Relaxed surfaces of Sr4As2S (I-42d)

Miller indices refer to the conventional cell with roughly a = 9.3 Å, c = 9.4 Å. A slab's termination, or an adsorbate's site, needn't be the most stable one. Unless it was free, the lattice is the bulk crystal's, which may come from another functional.

A (100) slab (12 As, 6 S and 24 Sr atoms), relaxed in r2SCAN with the first 16 atoms held:
42
Lattice="9.3486 0 0 0 9.3942 0 0 0 29.4229" pbc="T T F"
Sr 7.612 4.125 12.374
Sr 6.411 7.617 12.374
As 7.011 1.174 12.962
Sr 0.64 0.572 13.471
Sr 4.035 1.777 13.471
As 1.228 3.523 14.072
As 3.447 8.22 14.072
Sr 4.035 5.269 14.673
Sr 0.64 6.474 14.673
As 7.011 5.871 15.181
Sr 7.612 2.92 15.769
Sr 6.411 8.823 15.769
S 0 0 16.409
S 4.674 2.349 16.409
Sr 1.736 2.92 17.049
Sr 2.938 8.823 17.049
Sr 3.546 8.761 7.899
As 2.424 6.101 8.445
Sr 5.278 5.33 8.944
Sr 8.841 6.334 8.869
As 6.287 8.24 9.176
As 7.888 3.538 9.379
Sr 8.818 0.66 9.923
Sr 5.512 1.706 10.235
As 2.512 1.009 10.393
Sr 1.765 3.914 10.736
Sr 2.783 7.465 11.22
S 4.632 4.67 11.771
S 9.279 7.085 11.796
As 2.336 5.872 17.501
Sr 5.246 5.271 18.021
Sr 8.776 6.478 18.021
As 7.97 3.553 18.98
As 6.052 8.197 18.979
Sr 8.827 0.443 19.461
Sr 5.197 1.91 19.457
As 2.337 1.178 19.663
Sr 1.551 4.151 20.399
Sr 3.122 7.601 20.402
S 4.362 4.824 20.876
S 0.309 6.933 20.876
Sr 7.01 5.875 21.098

A (100) slab (12 As, 6 S and 24 Sr atoms), relaxed in r2SCAN:
42
Lattice="9.3486 0 0 0 9.3942 0 0 0 29.4229" pbc="T T F"
S 0.423 9.233 7.979
Sr 3.104 8.415 8.346
Sr 1.051 2.704 8.373
As 2.376 5.521 9.002
Sr 8.867 6.565 9.252
Sr 5.29 5.236 9.629
As 7.906 3.543 9.922
As 5.913 8.143 9.959
Sr 8.689 0.484 10.601
Sr 5.392 1.646 10.782
As 2.388 1.153 11.081
Sr 1.801 4.065 11.704
Sr 2.888 7.58 11.776
S 9.338 7.047 12.351
S 4.691 4.675 12.476
Sr 7.652 4.12 12.982
Sr 6.408 7.584 12.992
As 7.008 1.156 13.589
Sr 0.625 0.569 14.116
Sr 4.024 1.786 14.108
As 1.207 3.523 14.711
As 3.423 8.22 14.711
Sr 4.024 5.26 15.315
Sr 0.625 6.476 15.307
As 7.008 5.89 15.834
Sr 7.652 2.926 16.441
Sr 6.408 8.856 16.431
S 4.691 2.371 16.947
S 9.338 9.393 17.072
Sr 2.888 8.86 17.647
Sr 1.801 2.981 17.719
As 2.388 5.893 18.342
Sr 5.392 5.399 18.641
Sr 8.689 6.561 18.822
As 7.906 3.503 19.501
As 5.913 8.297 19.464
Sr 5.29 1.809 19.794
Sr 8.867 0.481 20.171
As 2.376 1.525 20.421
Sr 1.051 4.342 21.05
Sr 3.104 8.024 21.077
S 0.423 7.207 21.444

A (100) slab (12 As, 6 S and 24 Sr atoms), relaxed in r2SCAN with the first 14 atoms held:
42
Lattice="9.3486 0 0 0 9.3942 0 0 0 28.914" pbc="T T F"
Sr 0.64 0.572 12.374
Sr 4.035 1.777 12.374
As 1.228 3.523 12.975
As 3.447 8.22 12.975
Sr 4.035 5.269 13.576
Sr 0.64 6.474 13.576
As 7.011 5.871 14.085
Sr 7.612 2.92 14.673
Sr 6.411 8.823 14.673
S 0 0 15.312
S 4.674 2.349 15.312
Sr 1.736 2.92 15.952
Sr 2.938 8.823 15.952
As 2.337 5.871 16.54
Sr 5.244 5.376 7.791
Sr 8.779 6.366 7.791
As 7.683 3.631 8.134
As 6.34 8.112 8.134
Sr 8.742 0.857 8.802
Sr 5.28 1.492 8.802
As 2.337 1.174 9.539
Sr 1.731 4.041 10.066
Sr 2.943 7.702 10.066
S 4.534 4.958 10.566
S 0.141 6.785 10.566
Sr 7.54 4.149 11.229
Sr 6.483 7.593 11.229
As 7.011 1.174 11.682
Sr 5.29 5.285 17.121
Sr 8.733 6.457 17.121
As 8.029 3.535 17.616
As 5.994 8.208 17.616
Sr 8.745 0.693 18.365
Sr 5.278 1.655 18.365
As 2.337 1.174 18.556
Sr 1.847 4.094 19.418
Sr 2.828 7.649 19.418
S 4.634 5.315 20.09
S 0.04 6.427 20.09
Sr 7.3 4.063 20.542
Sr 6.723 7.68 20.542
As 7.011 1.174 20.933

A (112) slab (12 As, 6 S and 24 Sr atoms), relaxed in r2SCAN with the first 18 atoms held:
42
Lattice="8.1093 0 0 0 13.2209 0 0 0 26.4787" pbc="T T F"
Sr 6.395 1.68 11.121
Sr 2.341 8.236 11.121
Sr 0.941 4.081 11.529
Sr 4.996 5.835 11.529
Sr 7.66 11.541 12.019
Sr 3.605 11.596 12.019
As 1.322 0.785 12.539
As 5.377 9.131 12.539
As 6.656 4.09 13.448
As 2.601 5.826 13.448
Sr 3.68 2.53 13.475
Sr 7.735 7.386 13.475
S 5.336 0 13.951
S 1.281 9.916 13.951
Sr 7.729 1.625 14.95
Sr 3.675 8.291 14.95
Sr 6.33 10.691 15.358
Sr 2.275 12.445 15.358
Sr 3.472 10.223 7.909
Sr 7.526 12.914 7.909
Sr 6.213 4.829 8.385
Sr 2.158 5.087 8.385
As 0.18 2.611 8.514
As 4.235 7.305 8.514
As 1.114 10.87 9.468
As 5.169 12.267 9.468
Sr 2.518 0.911 9.651
Sr 6.572 9.005 9.651
S 4.07 3.436 10.003
S 0.015 6.479 10.003
Sr 4.948 4.868 16.225
Sr 0.894 5.048 16.225
As 2.782 2.375 16.368
As 6.837 7.54 16.368
As 3.9 10.793 17.224
As 7.955 12.343 17.224
Sr 5.178 0.542 17.363
Sr 1.123 9.373 17.363
S 6.909 3.074 17.509
S 2.855 6.841 17.509
Sr 0.934 1.52 18.496
Sr 4.989 8.396 18.496

A (211) slab (12 As, 6 S and 24 Sr atoms), relaxed in r2SCAN with the first 16 atoms held:
42
Lattice="8.1093 0 0 0.0527 13.2531 0 0 0 26.8104" pbc="T T F"
Sr 1.656 4.921 11.471
Sr 5.716 6.65 11.52
Sr 3.118 12.396 12.026
Sr 7.172 12.368 11.979
As 5.456 9.869 12.448
S 1.334 1.627 12.472
Sr 7.05 3.304 13.382
S 8.109 6.594 13.427
Sr 3.061 8.201 13.397
As 4.014 4.98 13.451
As 5.348 0.795 13.856
As 1.401 10.735 13.952
Sr 2.99 2.477 14.901
Sr 7.116 9.076 14.917
Sr 0.275 0.013 15.339
Sr 4.377 11.537 15.291
Sr 3.345 0.417 7.939
Sr 0.495 5.783 8.334
Sr 4.567 5.518 8.395
As 2.492 3.276 8.535
S 6.501 7.824 8.714
Sr 4.388 9.848 9.514
As 1.55 11.866 9.453
Sr 0.122 1.53 9.56
S 5.461 13.221 9.791
As 2.682 7.338 10.008
As 6.785 4.13 10.212
Sr 0.34 9.241 10.509
Sr 4.346 2.462 11.049
Sr 5.731 5.858 15.75
Sr 1.85 5.835 16.161
S 3.936 8.424 16.3
As 8.116 3.172 16.506
Sr 5.586 1.268 17.128
S 2.808 13.189 17.098
Sr 1.463 10.168 17.19
As 6.811 11.601 17.33
As 7.862 7.435 17.725
As 4.137 4.026 17.831
Sr 1.957 2.174 18.54
Sr 5.649 9.178 18.481
Sr 6.889 4.808 18.809

A (001) slab (24 As, 12 S and 48 Sr atoms), relaxed in r2SCAN with the first 30 atoms held:
84
Lattice="9.3486 0 0 0 18.6972 0 0 0 29.4912" pbc="T T F"
S 4.674 4.674 12.397
S 4.674 14.023 12.397
Sr 4.035 1.736 12.969
Sr 5.314 7.612 12.969
Sr 4.035 11.085 12.969
Sr 5.314 16.961 12.969
As 7.011 1.228 13.571
As 2.337 8.121 13.571
As 7.011 10.576 13.571
As 2.337 17.47 13.571
Sr 0.64 1.736 14.174
Sr 8.709 7.612 14.174
Sr 0.64 11.085 14.174
Sr 8.709 16.961 14.174
S 0 4.674 14.746
S 0 14.023 14.746
Sr 6.411 4.035 15.317
Sr 2.938 5.314 15.317
Sr 6.411 13.383 15.317
Sr 2.938 14.662 15.317
As 3.447 2.337 15.92
As 5.902 7.011 15.92
As 3.447 11.686 15.92
As 5.902 16.36 15.92
Sr 6.411 0.64 16.523
Sr 2.938 8.709 16.523
Sr 6.411 9.988 16.523
Sr 2.938 18.058 16.523
S 0 0 17.094
S 0 9.349 17.094
S 0.007 0.004 8.161
Sr 0.393 2.759 8.33
Sr 8.952 15.941 8.338
Sr 8.841 6.198 8.405
Sr 0.51 12.51 8.413
As 6.938 3.855 8.793
As 2.361 5.572 8.778
As 6.989 13.115 8.804
As 2.405 14.855 8.819
Sr 4.112 2.893 9.48
Sr 5.197 6.418 9.533
Sr 5.239 15.789 9.513
Sr 4.148 12.288 9.56
S 4.675 0.014 10.316
S 4.676 9.334 10.342
Sr 7.561 0.573 10.482
Sr 1.792 18.116 10.489
Sr 1.851 8.63 10.638
Sr 7.5 10.073 10.643
As 8.182 7.127 11.14
As 1.176 11.556 11.133
As 1.224 2.352 11.244
As 8.113 16.357 11.238
Sr 7.621 4.035 11.8
Sr 1.775 5.257 11.801
Sr 7.581 13.449 11.842
Sr 1.722 14.656 11.838
Sr 0.544 2.893 17.65
Sr 8.803 6.445 17.66
Sr 0.647 12.312 17.706
Sr 8.7 15.745 17.698
As 7.019 12.774 18.23
As 2.326 15.257 18.235
As 6.889 3.506 18.358
As 2.46 5.857 18.354
Sr 3.95 2.803 18.841
Sr 5.4 6.544 18.845
Sr 4.107 12.263 19.009
Sr 5.237 15.787 19.002
S 4.686 0.011 19.177
S 4.661 9.338 19.166
Sr 7.592 0.433 19.967
Sr 1.757 8.915 19.975
Sr 7.58 9.972 19.981
Sr 1.765 18.077 19.97
As 0.925 2.365 20.683
As 8.423 6.988 20.687
As 0.755 11.613 20.733
As 8.595 16.433 20.731
Sr 7.742 4.099 21.093
Sr 1.608 5.249 21.088
Sr 7.499 13.661 21.159
Sr 1.85 14.389 21.164
S 4.676 14.021 21.315

A (100) slab (8 As, 4 S and 16 Sr atoms), relaxed in r2SCAN with the first 12 atoms held:
28
Lattice="9.3486 0 0 0 9.3942 0 0 0 24.7486" pbc="T T F"
Sr 8.709 0.572 10.638
Sr 5.314 1.777 10.638
As 2.337 1.174 11.147
Sr 1.736 4.125 11.735
Sr 2.938 7.617 11.735
S 4.674 4.697 12.374
S 0 7.046 12.374
Sr 7.612 4.125 13.014
Sr 6.411 7.617 13.014
As 7.011 1.174 13.602
Sr 0.64 0.572 14.111
Sr 4.035 1.777 14.111
S 0.415 9.283 7.988
Sr 3.086 8.43 8.297
Sr 1.034 2.75 8.374
As 2.373 5.546 8.984
Sr 8.871 6.63 9.288
Sr 5.306 5.33 9.592
As 7.906 3.609 9.926
As 5.885 8.238 9.939
As 1.211 3.505 14.809
As 3.232 8.134 14.823
Sr 0.631 6.413 15.156
Sr 4.197 5.113 15.461
As 7.048 6.197 15.764
Sr 5.708 8.993 16.375
Sr 7.76 3.313 16.452
S 5.09 2.459 16.761

A (100) slab with H added as an adsorbate (8 As, 1 H, 4 S and 16 Sr atoms, net moment 0.9 μB), relaxed in r2SCAN with the first 15 atoms held:
29
Lattice="9.3486 0 0 0 9.3942 0 0 0 24.7486" pbc="T T F"
S 0.415 9.283 6.738
Sr 3.086 8.43 7.047
Sr 1.034 2.75 7.124
As 2.373 5.546 7.734
Sr 8.871 6.63 8.038
Sr 5.306 5.33 8.342
As 7.906 3.609 8.676
As 5.885 8.238 8.689
Sr 8.709 0.572 9.388
Sr 5.314 1.777 9.388
As 2.337 1.174 9.897
Sr 1.736 4.125 10.485
Sr 2.938 7.617 10.485
S 4.674 4.697 11.124
S 0 7.046 11.124
Sr 7.568 4.13 11.728
Sr 6.424 7.571 11.7
As 6.938 1.147 12.099
Sr 3.922 1.748 12.852
Sr 0.439 0.639 13.077
As 1.207 3.577 13.522
As 3.367 8.111 13.556
Sr 0.677 6.491 13.907
Sr 4.246 5.103 14.185
As 7.108 6.155 14.43
Sr 6.133 9.163 15.033
H 8.427 0.749 15.227
Sr 7.9 3.201 15.315
S 5.145 2.524 15.369

A (100) slab with H added as an adsorbate (8 As, 1 H, 4 S and 16 Sr atoms, net moment 1 μB), relaxed in r2SCAN with the first 15 atoms held:
29
Lattice="9.3486 0 0 0 9.3942 0 0 0 24.7486" pbc="T T F"
S 0.415 9.283 6.738
Sr 3.086 8.43 7.047
Sr 1.034 2.75 7.124
As 2.373 5.546 7.734
Sr 8.871 6.63 8.038
Sr 5.306 5.33 8.342
As 7.906 3.609 8.676
As 5.885 8.238 8.689
Sr 8.709 0.572 9.388
Sr 5.314 1.777 9.388
As 2.337 1.174 9.897
Sr 1.736 4.125 10.485
Sr 2.938 7.617 10.485
S 4.674 4.697 11.124
S 0 7.046 11.124
Sr 7.586 4.161 11.671
Sr 6.43 7.677 11.715
As 7.04 1.2 12.253
Sr 0.672 0.648 12.816
Sr 4.011 1.84 12.821
As 1.265 3.609 13.518
As 3.335 8.177 13.531
Sr 0.668 6.519 13.934
Sr 4.14 5.163 14.143
H 7.74 7.476 14.392
As 7.02 6.088 14.574
Sr 7.965 3.075 15.14
Sr 5.81 9.158 15.134
S 5.168 2.635 15.372

A (100) slab with H added as an adsorbate (8 As, 1 H, 4 S and 16 Sr atoms, net moment 1 μB), relaxed in r2SCAN with the first 15 atoms held:
29
Lattice="9.3486 0 0 0 9.3942 0 0 0 24.7486" pbc="T T F"
S 0.415 9.283 6.738
Sr 3.086 8.43 7.047
Sr 1.034 2.75 7.124
As 2.373 5.546 7.734
Sr 8.871 6.63 8.038
Sr 5.306 5.33 8.342
As 7.906 3.609 8.676
As 5.885 8.238 8.689
Sr 8.709 0.572 9.388
Sr 5.314 1.777 9.388
As 2.337 1.174 9.897
Sr 1.736 4.125 10.485
Sr 2.938 7.617 10.485
S 4.674 4.697 11.124
S 0 7.046 11.124
Sr 7.531 4.2 11.68
Sr 6.436 7.646 11.749
As 7.057 1.209 12.243
Sr 0.623 0.497 12.844
Sr 4.057 1.668 12.858
As 1.31 3.51 13.474
As 3.334 8.079 13.532
Sr 0.62 6.509 13.987
Sr 4.273 5.092 14.161
As 7.088 6.01 14.403
H 1.263 3.744 14.987
Sr 7.663 3.038 15.111
Sr 5.911 8.911 15.181
S 4.975 2.384 15.46

A (100) slab with H added as an adsorbate (8 As, 1 H, 4 S and 16 Sr atoms, net moment 1 μB), relaxed in r2SCAN with the first 15 atoms held:
29
Lattice="9.3486 0 0 0 9.3942 0 0 0 24.7486" pbc="T T F"
S 0.415 9.283 6.738
Sr 3.086 8.43 7.047
Sr 1.034 2.75 7.124
As 2.373 5.546 7.734
Sr 8.871 6.63 8.038
Sr 5.306 5.33 8.342
As 7.906 3.609 8.676
As 5.885 8.238 8.689
Sr 8.709 0.572 9.388
Sr 5.314 1.777 9.388
As 2.337 1.174 9.897
Sr 1.736 4.125 10.485
Sr 2.938 7.617 10.485
S 4.674 4.697 11.124
S 0 7.046 11.124
Sr 7.58 4.191 11.729
Sr 6.492 7.646 11.689
As 6.984 1.208 12.169
Sr 4.019 1.959 12.834
Sr 0.548 0.833 12.925
As 3.279 8.317 13.497
As 1.243 3.719 13.557
Sr 0.528 6.615 13.947
Sr 4.201 5.157 14.226
As 6.99 6.234 14.436
H 3.413 7.909 14.97
Sr 6.174 9.226 15.026
Sr 7.853 3.416 15.324
S 5.135 2.578 15.407

A (100) slab with H added as an adsorbate (8 As, 1 H, 4 S and 16 Sr atoms, net moment 1 μB), relaxed in r2SCAN with the first 15 atoms held:
29
Lattice="9.3486 0 0 0 9.3942 0 0 0 24.7486" pbc="T T F"
S 0.415 9.283 6.738
Sr 3.086 8.43 7.047
Sr 1.034 2.75 7.124
As 2.373 5.546 7.734
Sr 8.871 6.63 8.038
Sr 5.306 5.33 8.342
As 7.906 3.609 8.676
As 5.885 8.238 8.689
Sr 8.709 0.572 9.388
Sr 5.314 1.777 9.388
As 2.337 1.174 9.897
Sr 1.736 4.125 10.485
Sr 2.938 7.617 10.485
S 4.674 4.697 11.124
S 0 7.046 11.124
Sr 7.58 4.169 11.713
Sr 6.453 7.638 11.713
As 6.983 1.216 12.407
Sr 3.938 1.717 12.807
Sr 0.627 0.619 12.875
As 3.334 8.146 13.54
As 1.321 3.562 13.56
Sr 4.172 5.186 14.032
Sr 0.614 6.501 13.972
As 7.048 5.968 14.403
Sr 6.025 8.809 15.093
Sr 7.994 3.14 15.169
S 5.107 2.351 15.51
H 4.286 2.469 16.567

A (100) slab (8 As, 4 S and 16 Sr atoms), relaxed in r2SCAN with the first 15 atoms held:
28
Lattice="9.3486 0 0 0 9.3942 0 0 0 24.7486" pbc="T T F"
S 0.415 9.283 6.738
Sr 3.086 8.43 7.047
Sr 1.034 2.75 7.124
As 2.373 5.546 7.734
Sr 8.871 6.63 8.038
Sr 5.306 5.33 8.342
As 7.906 3.609 8.676
As 5.885 8.238 8.689
Sr 8.709 0.572 9.388
Sr 5.314 1.777 9.388
As 2.337 1.174 9.897
Sr 1.736 4.125 10.485
Sr 2.938 7.617 10.485
S 4.674 4.697 11.124
S 0 7.046 11.124
Sr 7.583 4.215 11.673
Sr 6.457 7.701 11.758
As 7.055 1.229 12.346
Sr 0.697 0.666 12.719
Sr 4.004 1.862 12.882
As 1.244 3.567 13.546
As 3.244 8.193 13.554
Sr 0.636 6.479 13.912
Sr 4.207 5.169 14.207
As 7.052 6.237 14.49
Sr 7.775 3.328 15.103
Sr 5.721 9.033 15.116
S 5.101 2.503 15.502
